Relaxed point defects in GaAl3Te5 (R32)

Each is one defect in a periodic cell, named by the atoms that it adds and removes. Nearby atoms may have rearranged, and its site needn't be the most stable one. Unless it was free, the lattice is the bulk crystal's, which may come from another functional.

One Ga vacancy (Al24Ga7Te40, charge -1), relaxed in r2SCAN+rVV10:
71
Lattice="7.322 -4.2273 11.907 -7.322 -4.2273 11.907 0 -8.4547 -11.907" pbc="T T T"
Al 1.95 -9.93 -7.17
Al -2.237 -9.406 -7.235
Al 0.286 -6.047 -7.232
Te -0.018 -8.453 -6.073
Te 1.324 -10.658 -3.006
Te -2.56 -8.478 -3.001
Te 1.321 -6.238 -2.957
Ga -1.782 -5.253 -3.038
Te -4.982 -11.891 -2.191
Al 3.128 -11.7 -1.477
Al 1.299 -4.128 -1.462
Al -4.385 -9.471 -1.446
Te 4.183 -7.35 -0.115
Te -3.087 -5.377 -0.001
Te -0.004 -8.461 0.116
Te 2.934 -10.98 1.091
Te -3.653 -9.741 1.102
Te 0.719 -4.651 1.093
Al 1.966 -6.987 1.217
Al 0.29 -10.868 1.274
Al -2.225 -7.511 1.27
Te -5.063 -13.464 2.225
Te -1.804 -1.625 2.172
Ga 5.382 -7.444 2.836
Ga -3.6 -4.233 2.984
Ga -1.948 -13.706 3.085
Te 2.326 -7.665 3.729
Te -0.502 -10.833 3.78
Te -1.794 -6.877 3.777
Al 1.283 -12.578 4.494
Al -4.217 -7.516 4.508
Al 2.937 -5.259 4.494
Te 3.66 -11.398 4.849
Te -4.397 -10.158 4.866
Te 0.713 -3.82 4.861
Te 6.19 -8.448 5.924
Te -3.137 -13.795 6.04
Te -3.093 -3.087 5.952
Ga -0.002 -8.445 6.094
Te 0.716 -13.111 7.047
Te 3.677 -5.523 7.038
Te -4.393 -6.762 7.057
Al 2.929 -11.655 7.401
Al -4.194 -9.426 7.426
Al 1.315 -4.319 7.416
Te -1.782 -10.047 8.131
Te 2.299 -9.236 8.158
Te -0.481 -6.059 8.152
Ga -1.785 -3.226 8.959
Te -1.773 -15.32 9.723
Te 6.804 -6.634 9.713
Al -2.243 -9.405 10.626
Al 1.941 -9.915 10.666
Al 0.296 -6.046 10.662
Te 0.714 -12.257 10.814
Te -3.658 -7.155 10.82
Te 2.929 -5.91 10.802
Te -0.007 -8.46 11.8
Te -1.129 -4.234 11.917
Al 1.302 -12.769 13.366
Al -4.401 -7.409 13.366
Al 3.114 -5.169 13.352
Te -0.475 -14.523 14.067
Te 1.267 -10.69 14.919
Te -2.559 -8.473 14.855
Te 1.284 -6.216 14.867
Te -0.003 -8.451 17.98
Al 0.29 -10.873 19.113
Al -2.238 -7.495 19.137
Al 1.944 -6.996 19.113
Ga 0.007 -8.469 23.647

One Al vacancy (Al23Ga8Te40, charge +1), relaxed in r2SCAN+rVV10:
71
Lattice="7.322 -4.2273 11.907 -7.322 -4.2273 11.907 0 -8.4547 -11.907" pbc="T T T"
Al 1.868 -9.958 -7.242
Al -2.199 -9.502 -7.179
Al 0.175 -5.991 -7.055
Te -0.055 -8.426 -6.045
Ga 3.509 -8.696 -3.011
Te -2.513 -8.538 -2.971
Ga -1.757 -5.236 -2.974
Te 1.169 -10.778 -2.851
Te 1.301 -6.188 -2.932
Te -5.072 -11.907 -2.121
Te -0.542 -2.406 -2.053
Al 3.126 -11.824 -1.51
Al -4.371 -9.495 -1.441
Al 1.325 -4.111 -1.374
Te -3.042 -5.398 0.056
Te 0.159 -8.426 0.361
Te 2.969 -11.102 1.112
Te -3.653 -9.736 1.121
Al 0.348 -10.928 1.24
Te 0.927 -4.649 1.193
Al -2.188 -7.529 1.324
Al 2.253 -6.929 1.38
Te -5.242 -13.245 2.197
Te -1.874 -1.88 2.245
Te 6.723 -10.125 2.259
Ga -3.622 -4.424 2.947
Te -0.828 -11.442 3.59
Te 3.266 -7.318 3.723
Te -1.998 -6.894 3.838
Al -4.49 -7.448 4.516
Al 1.29 -12.675 4.587
Te 3.624 -11.467 4.839
Te 0.551 -3.721 4.846
Te -4.515 -10.083 4.86
Te -3.237 -3.125 5.995
Te -3.234 -13.756 6.068
Te 6.111 -8.388 6.062
Ga 0.064 -8.441 6.365
Te 0.686 -13.072 7.121
Te -4.5 -6.692 7.055
Te 3.603 -5.497 7.146
Al 1.334 -4.275 7.239
Al 2.971 -11.7 7.418
Al -4.256 -9.332 7.409
Te -0.518 -6.042 8.02
Te -1.826 -10.029 8.098
Te 2.401 -9.255 8.168
Ga -2.055 -3.267 8.762
Te -1.832 -15.222 9.69
Al 0.391 -6.125 10.451
Al -2.158 -9.277 10.592
Al 2.013 -9.926 10.658
Te 0.739 -12.252 10.766
Te -3.646 -7.09 10.76
Te 3 -5.998 10.792
Te 0.076 -8.424 11.743
Te -2.847 -11.533 11.847
Te -1.069 -4.347 11.844
Ga 7.161 -4.243 11.801
Al 1.314 -12.739 13.297
Al 3.124 -5.286 13.331
Al -4.374 -7.114 13.36
Ga -1.129 -5.491 14.275
Ga -1.792 -11.885 14.407
Te 0.892 -10.644 14.83
Te -2.37 -7.717 14.846
Te 1.353 -6.365 14.971
Te -0.118 -8.436 18.035
Al -2.414 -7.533 19.122
Al 0.187 -10.796 19.235
Al 1.808 -7.016 19.183

One Al vacancy (Al23Ga8Te40, charge -1), loosely relaxed in r2SCAN+rVV10:
71
Lattice="7.322 -4.2273 11.907 -7.322 -4.2273 11.907 0 -8.4547 -11.907" pbc="T T T"
Ga 0.002 -8.456 -11.499
Al 1.96 -9.913 -7.179
Al -2.243 -9.393 -7.174
Al 0.279 -6.053 -7.177
Te -0.004 -8.465 -6.025
Te 1.21 -10.747 -2.954
Ga 3.689 -8.644 -3.033
Te 1.278 -6.258 -2.952
Ga -1.762 -5.228 -3.034
Te -2.545 -8.545 -2.935
Te 5.47 -11.178 -2.157
Al 3.036 -11.8 -1.437
Al -4.394 -9.532 -1.397
Al 1.262 -4.15 -1.431
Te 4.151 -7.347 0.045
Te -3.115 -5.428 -0.035
Te -0.007 -8.498 0.119
Te 2.797 -11.027 1.083
Te -3.655 -9.762 1.143
Te 0.726 -4.616 1.124
Al -2.148 -7.557 1.215
Al 1.807 -7.032 1.242
Ga 0.326 -12.035 1.664
Te -4.996 -13.402 2.246
Te 6.775 -10.267 2.23
Te -1.769 -1.688 2.251
Ga 5.278 -7.346 2.941
Te -1.864 -6.79 3.733
Te -0.517 -10.795 3.785
Te 2.236 -7.651 3.777
Al -4.24 -7.528 4.508
Al 2.91 -5.249 4.484
Al 1.23 -12.464 4.648
Te 3.672 -11.384 4.917
Te -4.398 -10.172 4.882
Te 0.691 -3.788 4.861
Te -3.055 -13.849 5.931
Te -3.229 -3.09 5.864
Te 6.189 -8.448 5.963
Ga -0.008 -8.522 6.164
Te 3.651 -5.549 7.039
Te -4.396 -6.77 7.062
Te 0.708 -13.11 7.151
Al -4.237 -9.418 7.436
Al 1.298 -4.349 7.383
Al 2.96 -11.695 7.471
Te -0.472 -6.137 8.065
Te -1.841 -10.12 8.191
Te 2.284 -9.271 8.182
Ga -1.966 -3.244 8.793
Te 6.777 -6.661 9.73
Te -5.022 -3.481 9.75
Al 0.225 -6.143 10.608
Al 1.895 -9.967 10.684
Al -2.298 -9.453 10.693
Te 0.69 -12.32 10.846
Te -3.691 -7.199 10.815
Te 2.877 -5.992 10.841
Te -1.282 -4.348 11.739
Te -0.041 -8.516 11.816
Al 1.3 -12.811 13.39
Al -4.393 -7.362 13.391
Al 3.217 -5.156 13.362
Ga 3.606 -8.665 14.709
Te 1.18 -5.984 14.816
Te 1.202 -10.729 14.946
Te -2.579 -8.378 14.93
Te -0.025 -8.462 18.005
Al -2.282 -7.526 19.138
Al 0.28 -10.872 19.154
Al 1.897 -7.014 19.173

One Al vacancy (Al23Ga8Te40, charge -3), relaxed in r2SCAN+rVV10:
71
Lattice="7.322 -4.2273 11.907 -7.322 -4.2273 11.907 0 -8.4547 -11.907" pbc="T T T"
Ga -0.007 -8.404 -11.748
Al 1.91 -10.03 -7.204
Al -2.151 -9.496 -7.17
Al 0.274 -5.993 -7.223
Te 0.034 -8.405 -6.099
Te 1.256 -10.753 -2.964
Te -2.55 -8.483 -3.004
Ga 3.69 -8.5 -2.951
Te 1.253 -6.211 -2.995
Te -5.034 -11.882 -2.14
Al 3.122 -11.79 -1.502
Al -4.379 -9.473 -1.456
Al 1.277 -4.149 -1.408
Te 4.201 -7.297 0.031
Te -0.004 -8.481 0.09
Te 2.944 -11.014 1.065
Te -3.672 -9.725 1.106
Te 0.749 -4.692 1.129
Al -2.223 -7.512 1.217
Al 0.308 -10.879 1.261
Al 1.926 -7.062 1.365
Te -1.821 -1.656 2.197
Ga 5.184 -7.039 3.033
Ga -3.606 -4.221 3.017
Te 2.441 -7.738 3.744
Te -1.775 -6.849 3.716
Te -0.462 -10.817 3.772
Al 1.308 -12.579 4.505
Al -4.188 -7.501 4.507
Te 3.714 -11.474 4.842
Te -4.392 -10.14 4.869
Te 0.557 -3.751 4.857
Ga 0.204 -8.381 5.518
Te 6.169 -8.405 5.931
Te -3.146 -13.849 6.004
Te -3.121 -3.129 6.024
Te 0.722 -13.096 7.055
Te -4.386 -6.756 7.061
Te 3.649 -5.544 7.059
Al 1.362 -4.344 7.249
Al 2.956 -11.655 7.385
Al -4.203 -9.403 7.433
Te 2.292 -9.235 8.069
Te -0.478 -6.036 8.128
Te -1.821 -10.093 8.171
Ga 5.474 -9.407 8.844
Ga -1.765 -3.334 8.993
Te -1.796 -15.291 9.711
Te 6.82 -6.626 9.738
Al 1.955 -9.884 10.578
Al 0.31 -6.054 10.606
Al -2.259 -9.399 10.663
Te 0.735 -12.232 10.804
Te -3.689 -7.177 10.811
Te 2.95 -5.963 10.826
Te 0.03 -8.466 11.756
Te 4.223 -9.595 11.896
Te -1.107 -4.3 11.97
Al 1.285 -12.722 13.369
Al -4.342 -7.47 13.43
Al 3.088 -5.196 13.361
Te -0.501 -14.452 14.08
Te -5.049 -5.027 14.111
Te -2.434 -8.304 14.828
Te 1.278 -6.237 14.908
Ga -1.932 -5.398 14.929
Te 1.282 -10.67 14.952
Te -0.034 -8.446 18.017
Al 0.277 -10.854 19.138
Al -2.345 -7.599 19.135
Al 1.906 -7.006 19.151

One Al vacancy (Al23Ga8Te40, charge -2, atomic moments summing to 0.5 μB), relaxed in r2SCAN+rVV10:
71
Lattice="7.322 -4.2273 11.907 -7.322 -4.2273 11.907 0 -8.4547 -11.907" pbc="T T T"
Ga -0.062 -8.527 -11.672
Al 1.936 -9.937 -7.207
Al -2.282 -9.44 -7.178
Al 0.275 -6.074 -7.201
Te -0.023 -8.489 -6.062
Te -2.584 -8.524 -3.004
Te 1.276 -6.269 -2.977
Te 1.226 -10.738 -2.893
Te 5.495 -11.179 -2.197
Al 3.081 -11.778 -1.392
Al -4.38 -9.548 -1.441
Al 1.283 -4.168 -1.441
Te -0.021 -8.357 0.044
Te 4.194 -7.348 -0.004
Te 2.963 -10.993 1.116
Te -3.612 -9.767 1.103
Te 0.751 -4.622 1.127
Al -2.215 -7.5 1.235
Al 1.898 -6.994 1.22
Ga 0.166 -10.9 1.289
Te -5.059 -13.429 2.215
Te 6.819 -10.301 2.191
Te -1.889 -1.712 2.23
Ga 5.391 -7.429 2.955
Te 2.276 -7.688 3.731
Te -1.825 -6.869 3.758
Te -0.541 -10.798 3.933
Al 1.201 -12.58 4.53
Al -4.23 -7.552 4.506
Al 2.907 -5.275 4.492
Te 3.625 -11.438 4.878
Te -4.407 -10.197 4.866
Te 0.69 -3.823 4.88
Ga 0.005 -8.499 5.788
Te -3.076 -13.886 5.902
Te 6.166 -8.501 5.971
Te -3.102 -3.12 6.025
Te 0.705 -13.17 7.09
Te -4.405 -6.8 7.06
Te 3.628 -5.567 7.053
Al 2.897 -11.684 7.428
Al -4.216 -9.45 7.421
Al 1.273 -4.349 7.433
Te -1.807 -10.106 8.135
Te 2.244 -9.268 8.157
Te -0.512 -6.081 8.159
Ga -3.591 -12.808 8.856
Ga 5.413 -9.543 8.991
Ga -1.809 -3.411 9.211
Te 6.789 -6.678 9.741
Te -5.049 -3.504 9.782
Al -2.263 -9.441 10.634
Al 1.908 -9.976 10.659
Al 0.207 -6.108 10.691
Te 0.713 -12.337 10.822
Te -3.67 -7.195 10.805
Te 2.863 -5.969 10.85
Te -0.027 -8.55 11.802
Te 4.161 -9.592 11.941
Te -1.265 -4.49 12.039
Al 1.329 -12.833 13.365
Al -4.358 -7.363 13.383
Al 3.038 -5.156 13.393
Te 1.235 -10.757 14.92
Te -2.576 -8.422 14.933
Te 1.201 -6.203 14.893
Ga 3.589 -8.381 15.021
Te -0.009 -8.511 18.007
Al -2.276 -7.554 19.109
Al 0.268 -10.921 19.154
Al 1.925 -7.054 19.18

One Te vacancy (Al24Ga8Te39, charge -2), loosely relaxed in r2SCAN+rVV10:
71
Lattice="7.322 -4.2273 11.907 -7.322 -4.2273 11.907 0 -8.4547 -11.907" pbc="T T T"
Al -2.239 -9.364 -7.262
Al 1.931 -9.859 -7.199
Al 0.271 -5.999 -7.133
Te -0.02 -8.443 -6.029
Te 1.261 -6.179 -2.987
Te 1.352 -10.646 -2.939
Ga -1.858 -10.854 -2.767
Ga -2.204 -8.033 -2.734
Te -4.886 -11.816 -2.295
Al -4.205 -9.27 -1.647
Al 3.151 -11.749 -1.426
Al 1.262 -4.117 -1.437
Te -2.919 -5.797 -0.636
Te -1.141 -12.547 -0.14
Te 4.227 -7.28 0.085
Te 0.047 -8.465 0.166
Te 2.958 -10.969 1.116
Te -3.728 -9.764 1.106
Te 0.688 -4.644 1.114
Al -2.281 -7.579 1.208
Al 0.309 -10.862 1.291
Al 1.931 -6.979 1.342
Te -1.753 -1.527 2.146
Te -5.095 -13.424 2.192
Te 6.793 -10.206 2.283
Ga -3.534 -4.132 2.819
Ga -1.91 -13.591 2.91
Ga 5.538 -7.501 3.228
Te -1.862 -6.784 3.671
Te -0.502 -10.831 3.774
Te 2.279 -7.64 3.848
Al 1.304 -12.546 4.546
Al -4.236 -7.474 4.479
Al 2.94 -5.229 4.514
Te 3.662 -11.399 4.907
Te -4.395 -10.119 4.877
Te 0.728 -3.762 4.863
Te -3.118 -3.119 5.784
Te -3.08 -13.763 5.927
Te 6.158 -8.521 6.144
Ga -0.04 -8.398 6.304
Te -4.38 -6.715 7.046
Te 0.735 -13.106 7.051
Te 3.666 -5.461 7.068
Al -4.229 -9.358 7.428
Al 1.293 -4.266 7.414
Al 3.137 -11.706 7.646
Te 2.24 -9.214 8.064
Te -0.536 -5.942 8.146
Te -1.835 -10.064 8.201
Ga -3.626 -12.565 9.04
Te -1.78 -15.288 9.67
Te 6.833 -6.576 9.741
Al 1.866 -9.954 10.528
Al 0.296 -5.992 10.624
Al -2.237 -9.378 10.715
Te 0.645 -12.274 10.822
Te -3.673 -7.154 10.835
Te 2.945 -5.941 10.832
Te 0.031 -8.406 11.783
Al 1.282 -12.754 13.342
Al -4.436 -7.381 13.384
Al 3.133 -5.152 13.382
Te 1.265 -10.637 14.877
Te -2.585 -8.418 14.868
Te 1.252 -6.159 14.852
Te -0.006 -8.479 17.958
Al 1.95 -6.975 19.03
Al 0.288 -10.871 19.147
Al -2.218 -7.463 19.068
Ga 0.156 -8.372 23.374

One Te vacancy (Al24Ga8Te39, charge -4), relaxed in r2SCAN+rVV10:
71
Lattice="7.322 -4.2273 11.907 -7.322 -4.2273 11.907 0 -8.4547 -11.907" pbc="T T T"
Al -2.316 -9.274 -7.291
Al 1.961 -9.938 -7.231
Al 0.375 -6.06 -7.207
Te -0.014 -8.477 -6.154
Ga -1.651 -5.365 -3.079
Te 1.21 -10.832 -3.025
Te -2.572 -8.583 -2.944
Ga 3.628 -8.423 -2.908
Te 1.045 -6.835 -2.867
Te 5.541 -11.252 -2.224
Te -0.419 -2.556 -2.241
Al 1.499 -4.349 -1.958
Al 3.095 -11.782 -1.508
Al -4.434 -9.579 -1.457
Te -3.097 -5.419 -0.064
Te 4.254 -7.309 0.1
Ga -0.01 -0.131 0.131
Te 0.002 -8.592 0.225
Te 0.809 -4.664 0.865
Te 2.993 -10.917 0.988
Te -3.653 -9.766 1.122
Al -2.214 -7.535 1.215
Al 1.893 -7.002 1.237
Al 0.33 -10.952 1.607
Ga 5.398 -7.455 3.034
Ga -1.312 -12.393 3.111
Te -1.842 -6.759 3.665
Te 2.205 -7.678 3.755
Al 0.872 -11.635 4.474
Al -4.211 -7.405 4.536
Al 2.918 -5.279 4.452
Te 0.713 -3.824 4.81
Te 3.708 -11.238 4.892
Te -4.366 -10.017 5.083
Te -3.117 -2.976 5.853
Te -3.144 -13.848 6.022
Ga -0.078 -9.165 6.015
Te 6.386 -8.434 6.002
Te -4.166 -6.301 6.869
Te 3.698 -5.575 6.986
Te 0.738 -13.117 7.137
Al -6.717 -6.678 7.266
Al 1.303 -4.454 7.344
Al 2.945 -11.756 7.385
Al -4.618 -9.226 7.741
Te -0.393 -6.277 8.049
Te 2.214 -9.335 8.112
Te -2.068 -10.154 8.226
Ga -1.866 -3.432 8.947
Te -5.04 -3.519 9.703
Al 1.92 -9.973 10.628
Al 0.27 -6.096 10.592
Al -2.213 -9.401 10.712
Te 0.703 -12.32 10.837
Te -3.568 -7.156 10.786
Te 2.908 -5.962 10.847
Te 0.048 -8.481 11.821
Te -1.081 -4.272 11.852
Al -4.36 -7.429 13.29
Al 1.312 -12.808 13.368
Al 2.998 -5.067 13.382
Te -0.453 -14.554 14.112
Te 5.404 -5.898 14.06
Te -5.024 -5.036 14.081
Te 1.218 -10.729 14.884
Te -2.572 -8.39 14.918
Ga 3.562 -8.441 14.869
Te 1.11 -5.705 15.044
Te 0.018 -8.482 17.96
Al -2.209 -7.554 19.071
Al 1.919 -6.976 19.083

One Te vacancy (Al24Ga8Te39, charge -1, atomic moments summing to 0.5 μB), loosely relaxed in r2SCAN+rVV10:
71
Lattice="7.322 -4.2273 11.907 -7.322 -4.2273 11.907 0 -8.4547 -11.907" pbc="T T T"
Al 1.932 -9.882 -7.213
Al -2.222 -9.35 -7.228
Al 0.281 -6 -7.164
Te 0.006 -8.437 -6.041
Te 1.33 -10.643 -2.951
Te 1.298 -6.173 -2.996
Ga -2.053 -7.774 -2.758
Ga -1.824 -10.827 -2.536
Te -4.896 -11.774 -2.271
Al -4.314 -9.194 -1.761
Al 1.276 -4.091 -1.461
Al 3.131 -11.739 -1.418
Te -2.975 -5.794 -0.6
Te -1.132 -12.587 -0.095
Te 0.018 -8.47 0.142
Te -3.734 -9.76 0.944
Te 2.96 -10.96 1.132
Te 0.689 -4.637 1.085
Al -2.29 -7.58 1.224
Al 0.31 -10.861 1.3
Al 1.929 -6.967 1.303
Te -5.066 -13.421 2.186
Te -1.761 -1.532 2.18
Te 6.793 -10.243 2.253
Ga -1.939 -13.654 2.969
Ga -3.474 -4.064 3.059
Ga 5.544 -7.498 3.157
Te -1.816 -6.854 3.685
Te -0.5 -10.831 3.783
Te 2.291 -7.649 3.807
Al -4.223 -7.495 4.446
Al 1.301 -12.549 4.548
Al 2.937 -5.237 4.498
Te -4.39 -10.135 4.835
Te 0.717 -3.777 4.845
Te 3.652 -11.419 5.041
Te -3.095 -13.786 5.936
Te -3.034 -3.034 5.99
Te 6.181 -8.507 6.099
Ga -0.026 -8.41 6.179
Te 0.658 -13.15 7.041
Te -4.366 -6.719 7.003
Te 3.662 -5.485 7.054
Al -4.21 -9.358 7.385
Al 1.297 -4.272 7.396
Al 2.96 -11.791 7.719
Te 2.237 -9.275 8.094
Te -0.519 -5.955 8.134
Te -1.822 -10.06 8.165
Ga -3.592 -12.557 9.029
Te -1.798 -15.296 9.67
Te 6.873 -6.528 9.726
Al 1.801 -9.962 10.561
Al 0.3 -6.008 10.611
Al -2.246 -9.371 10.678
Te 0.569 -12.282 10.803
Te -3.663 -7.139 10.814
Te 2.943 -5.929 10.833
Te 0.005 -8.403 11.797
Te -3.093 -11.498 11.975
Al 1.266 -12.787 13.31
Al -4.426 -7.386 13.362
Al 3.134 -5.146 13.382
Te 1.293 -10.665 14.823
Te -2.581 -8.435 14.849
Te 1.297 -6.184 14.886
Te -0.005 -8.487 17.928
Al 1.921 -6.999 19.044
Al 0.306 -10.871 19.129
Al -2.219 -7.49 19.067
Ga 0.144 -8.35 23.461

One interstitial Ga atom (Al24Ga9Te40, charge +1), relaxed in r2SCAN+rVV10:
73
Lattice="7.322 -4.2273 11.907 -7.322 -4.2273 11.907 0 -8.4547 -11.907" pbc="T T T"
Al 2.004 -9.834 -7.204
Al -2.16 -9.281 -7.215
Al 0.301 -6.018 -7.207
Te 0.058 -8.414 -6.021
Te 1.335 -10.662 -2.955
Te -2.5 -8.414 -3.014
Te 1.317 -6.18 -2.969
Te -4.862 -11.862 -2.279
Al 3.17 -11.719 -1.46
Al -4.336 -9.433 -1.483
Al 1.35 -4.047 -1.501
Te 0.001 -8.438 0.089
Te -3.138 -5.361 0.121
Te 0.809 -4.623 1.05
Te 2.956 -10.935 1.076
Te -3.649 -9.762 1.072
Al 0.309 -10.853 1.239
Al -2.226 -7.544 1.266
Al 1.944 -7.014 1.258
Te -4.959 -13.414 2.192
Ga -1.843 -13.697 2.937
Ga -1.671 -4.062 2.863
Ga 5.364 -7.569 2.995
Te -0.5 -10.876 3.736
Te 2.239 -7.65 3.779
Te -1.785 -7.021 3.799
Al 1.342 -12.542 4.478
Al -4.239 -7.518 4.502
Al 2.98 -5.264 4.48
Te 3.688 -11.313 4.847
Te -4.385 -10.156 4.851
Te 0.811 -3.741 4.879
Te -3.021 -13.781 5.937
Te -3.025 -3.031 5.864
Te 6.199 -8.464 6.023
Ga 0.039 -8.476 6.186
Te 0.774 -13.087 7.02
Te -4.353 -6.738 7.043
Te 3.728 -5.5 7.03
Al 2.972 -11.609 7.395
Al -4.185 -9.387 7.391
Al 1.377 -4.303 7.429
Te -0.439 -6.028 8.124
Te -1.783 -10.083 8.159
Te 2.345 -9.203 8.2
Ga -3.574 -12.666 8.928
Ga -1.758 -3.182 8.901
Ga 5.501 -9.423 8.994
Te -1.742 -15.269 9.669
Te 6.867 -6.531 9.726
Al 0.349 -6.033 10.642
Al 1.934 -9.907 10.69
Al -2.218 -9.385 10.66
Te 0.73 -12.263 10.782
Te -3.6 -7.125 10.814
Te 3 -5.916 10.792
Ga 0.173 -16.775 11.631
Te 0.019 -8.431 11.81
Te -3.088 -11.537 11.909
Te -1.096 -4.208 11.854
Al 1.296 -12.814 13.325
Al 3.206 -5.118 13.318
Al -4.308 -7.377 13.379
Te 5.693 -5.459 14.039
Te -0.478 -14.524 14.095
Te 1.357 -6.174 14.802
Te -2.505 -8.51 14.855
Te 1.135 -10.785 14.956
Ga 3.13 -8.615 15.118
Te 0.059 -8.436 17.93
Al 2.003 -6.966 19.044
Al 0.323 -10.835 19.118
Al -2.177 -7.486 19.07

One interstitial Ga atom (Al24Ga9Te40, charge +3), relaxed in r2SCAN+rVV10:
73
Lattice="7.322 -4.2273 11.907 -7.322 -4.2273 11.907 0 -8.4547 -11.907" pbc="T T T"
Ga 0.04 -8.449 -10.625
Al 1.941 -9.929 -7.052
Al -2.252 -9.368 -7.073
Al 0.307 -6.034 -7.061
Te 0.001 -8.451 -5.969
Te -2.569 -8.482 -2.984
Te 1.257 -6.155 -2.955
Te 1.266 -10.701 -2.936
Al 3.068 -11.763 -1.398
Al -4.39 -9.45 -1.397
Al 1.33 -4.091 -1.385
Te -1.064 -12.679 0.029
Te 4.182 -7.275 0.027
Te -3.122 -5.42 0.045
Te -0.002 -8.457 0.101
Te 2.983 -10.946 1.129
Te -3.659 -9.804 1.133
Te 0.685 -4.604 1.139
Al 0.325 -10.833 1.3
Al -2.225 -7.564 1.286
Al 1.889 -6.973 1.287
Te -4.918 -13.431 2.327
Te 6.777 -10.26 2.311
Te -1.799 -1.652 2.303
Ga -1.651 -13.66 2.922
Ga 5.304 -7.358 2.962
Ga -3.661 -4.465 2.981
Te -0.54 -10.873 3.78
Te 2.299 -7.679 3.782
Te -1.783 -6.892 3.779
Al 1.3 -12.544 4.545
Al -4.194 -7.54 4.541
Al 2.901 -5.27 4.547
Te 3.664 -11.352 4.907
Te -4.38 -10.179 4.912
Te 0.697 -3.802 4.894
Te -3.062 -13.786 5.989
Te 6.149 -8.447 6
Te -3.064 -3.116 5.984
Ga -0.022 -8.457 6.128
Te 0.705 -13.11 7.084
Te -4.353 -6.735 7.082
Te 3.675 -5.54 7.086
Al 2.899 -11.638 7.445
Al -4.196 -9.373 7.446
Al 1.317 -4.342 7.429
Te -1.811 -10.106 8.215
Te 2.259 -9.231 8.23
Te -0.497 -6.039 8.203
Ga -3.703 -12.511 9.008
Ga 5.333 -9.592 8.992
Ga -1.718 -3.255 9.014
Te -1.837 -15.221 9.66
Te 6.797 -6.604 9.685
Te -4.924 -3.474 9.673
Al 1.891 -9.946 10.729
Al -2.227 -9.36 10.703
Al 0.337 -6.077 10.701
Te 0.673 -12.309 10.863
Te -3.647 -7.111 10.861
Te 2.989 -5.944 10.856
Te -0.001 -8.456 11.889
Al 1.333 -12.788 13.393
Al -4.382 -7.46 13.394
Al 3.107 -5.123 13.379
Te -2.566 -8.49 14.938
Te 1.34 -6.207 14.934
Te 1.244 -10.733 14.98
Te 0.009 -8.456 17.947
Al -2.242 -7.529 19.038
Al 1.947 -6.981 19.044
Al 0.327 -10.865 19.058
Ga 0.012 -8.412 22.622

One interstitial Ga atom (Al24Ga9Te40, charge -1), relaxed in r2SCAN+rVV10:
73
Lattice="7.322 -4.2273 11.907 -7.322 -4.2273 11.907 0 -8.4547 -11.907" pbc="T T T"
Al 1.992 -9.759 -7.238
Al -1.958 -9.485 -6.952
Te 0.273 -8.107 -6.131
Ga -1.478 -10.895 -4.912
Ga -1.723 -5.317 -3.194
Te -2.523 -8.747 -3.103
Te 1.311 -6.295 -2.954
Te 1.306 -10.527 -2.757
Te -5.27 -11.905 -2.032
Al 1.31 -4.153 -1.484
Al 3.141 -11.678 -1.375
Al -4.368 -9.558 -1.439
Te -2.992 -5.418 -0.158
Te -1.108 -12.632 -0.068
Ga 7.184 -12.68 0.19
Te 0.046 -8.434 0.183
Te -3.601 -9.701 1.113
Te 0.744 -4.628 1.074
Te 2.989 -10.964 1.19
Al 0.342 -10.868 1.283
Al -2.183 -7.466 1.271
Al 1.985 -6.952 1.288
Te -5.001 -13.383 2.128
Te -1.784 -1.624 2.349
Ga -1.833 -13.636 2.93
Te -1.719 -6.66 3.727
Te -0.421 -10.861 3.798
Te 2.398 -7.58 3.803
Al 1.361 -12.639 4.547
Al -6.848 -10.05 4.563
Al -4.108 -7.321 4.555
Al 2.891 -5.124 4.562
Te 0.69 -3.627 4.724
Te -4.228 -9.966 4.783
Te 3.756 -11.525 4.91
Ga 0.057 -8.446 5.84
Te -3.703 -3.579 5.76
Te 6.222 -8.398 5.862
Te -3.049 -13.766 5.951
Te 0.702 -13.125 7.082
Te -4.424 -6.807 7.144
Te 3.338 -5.319 7.142
Al 2.958 -11.729 7.411
Al -4.224 -9.446 7.4
Al 0.805 -3.957 7.415
Te -1.786 -10.065 8.117
Te 2.352 -9.275 8.08
Te -0.379 -6.205 8.148
Ga -3.576 -12.721 8.935
Ga -2.34 -4.121 8.873
Te 6.743 -6.738 9.699
Te -1.788 -15.298 9.758
Al 1.985 -9.88 10.595
Al -2.199 -9.38 10.604
Al 0.348 -6.032 10.667
Te 0.793 -12.222 10.787
Te -3.648 -7.161 10.806
Te 2.978 -5.879 10.886
Te 0.042 -8.455 11.781
Te -3.076 -11.508 11.896
Al 1.375 -12.681 13.343
Al -4.391 -7.372 13.355
Al 3.155 -5.154 13.457
Te -0.445 -14.401 14.013
Ga 3.709 -8.446 14.66
Ga -1.854 -11.547 14.836
Te 1.224 -6.213 14.842
Te 1.329 -10.607 14.924
Te -2.573 -8.399 14.892
Te -0.22 -8.477 18.024
Al 0.252 -10.854 19.128
Al -2.391 -7.487 19.189
Al 1.702 -7.119 19.226
